Relaxed surfaces of GeSnZn2Rh4 (P4/mmm)

Miller indices refer to the conventional cell with roughly a = 4.3 Å, c = 6.0 Å. A slab's termination, or an adsorbate's site, needn't be the most stable one. Unless it was free, the lattice is the bulk crystal's, which may come from another functional.

A (113) slab (14 Ge, 56 Rh, 14 Sn and 28 Zn atoms), relaxed in r2SCAN+rVV10:
112
Lattice="5.9003 0 0 0 21.9094 0 0 0 26.5097" pbc="T T F"
Sn 0 0.191 7.273
Zn 0 11.159 7.44
Zn 2.95 4.348 7.825
Rh 1.509 2.24 7.943
Rh 4.391 2.24 7.943
Zn 0 15.256 7.878
Rh 1.455 13.182 7.963
Rh 4.445 13.182 7.963
Ge 0 4.189 8.153
Ge 2.95 15.148 8.177
Sn 2.95 19.35 8.649
Rh 1.422 6.179 8.662
Rh 4.479 6.179 8.662
Sn 0 8.384 8.676
Rh 1.529 17.134 8.652
Rh 4.372 17.134 8.652
Zn 2.95 8.341 8.769
Zn 0 19.258 8.787
Rh 1.491 10.442 9.448
Rh 4.41 10.442 9.448
Rh 1.465 21.41 9.431
Rh 4.435 21.41 9.431
Ge 2.95 1.575 9.799
Zn 2.95 12.518 9.8
Ge 0 12.601 9.849
Zn 0 1.633 9.856
Rh 1.501 3.717 10.302
Rh 4.399 3.717 10.302
Rh 1.465 14.683 10.312
Rh 4.436 14.683 10.312
Zn 0 5.874 10.746
Sn 2.95 5.897 10.719
Zn 2.95 16.849 10.744
Sn 0 16.853 10.709
Rh 1.45 8.038 11.189
Rh 4.45 8.038 11.189
Rh 1.496 19.003 11.185
Rh 4.404 19.003 11.185
Zn 0 10.104 11.473
Ge 2.95 10.072 11.474
Ge 0 21.036 11.453
Zn 2.95 21.054 11.496
Rh 1.477 1.199 11.899
Rh 4.423 1.199 11.899
Rh 1.479 12.158 11.902
Rh 4.421 12.158 11.902
Sn 0 3.369 12.419
Zn 2.95 3.37 12.431
Zn 0 14.327 12.437
Sn 2.95 14.323 12.421
Rh 1.475 5.528 12.919
Rh 4.425 5.528 12.919
Rh 1.471 16.485 12.913
Rh 4.429 16.485 12.913
Ge 0 7.609 13.255
Zn 2.95 7.609 13.255
Zn 0 18.563 13.255
Ge 2.95 18.563 13.255
Rh 1.475 9.69 13.59
Rh 4.425 9.69 13.59
Rh 1.471 20.642 13.597
Rh 4.429 20.642 13.597
Zn 0 0.891 14.073
Sn 2.95 0.895 14.089
Sn 0 11.848 14.09
Zn 2.95 11.847 14.079
Rh 1.479 3.059 14.608
Rh 4.421 3.059 14.608
Rh 1.477 14.018 14.611
Rh 4.423 14.018 14.611
Zn 0 5.113 15.037
Ge 2.95 5.145 15.035
Zn 2.95 16.073 15.014
Ge 0 16.091 15.057
Rh 1.45 7.18 15.321
Rh 4.45 7.18 15.321
Rh 1.496 18.124 15.324
Rh 4.404 18.124 15.324
Zn 0 9.344 15.764
Sn 2.95 9.32 15.791
Sn 0 20.274 15.801
Zn 2.95 20.278 15.765
Rh 1.465 0.534 16.198
Rh 4.436 0.534 16.198
Rh 1.501 11.5 16.208
Rh 4.399 11.5 16.208
Ge 0 2.616 16.661
Zn 2.95 2.7 16.71
Zn 0 13.585 16.654
Ge 2.95 13.643 16.711
Rh 1.491 4.776 17.062
Rh 4.41 4.776 17.062
Rh 1.465 15.717 17.079
Rh 4.435 15.717 17.079
Zn 2.95 6.876 17.741
Zn 0 17.869 17.723
Sn 0 6.834 17.834
Rh 1.422 9.039 17.847
Rh 4.479 9.039 17.847
Sn 2.95 17.777 17.861
Rh 1.529 19.993 17.858
Rh 4.372 19.993 17.858
Ge 2.95 0.07 18.332
Ge 0 11.028 18.356
Rh 1.455 2.035 18.547
Rh 4.445 2.035 18.547
Rh 1.509 12.977 18.567
Rh 4.391 12.977 18.567
Zn 0 21.871 18.632
Zn 2.95 10.869 18.685
Zn 0 4.058 19.07
Sn 0 15.026 19.237
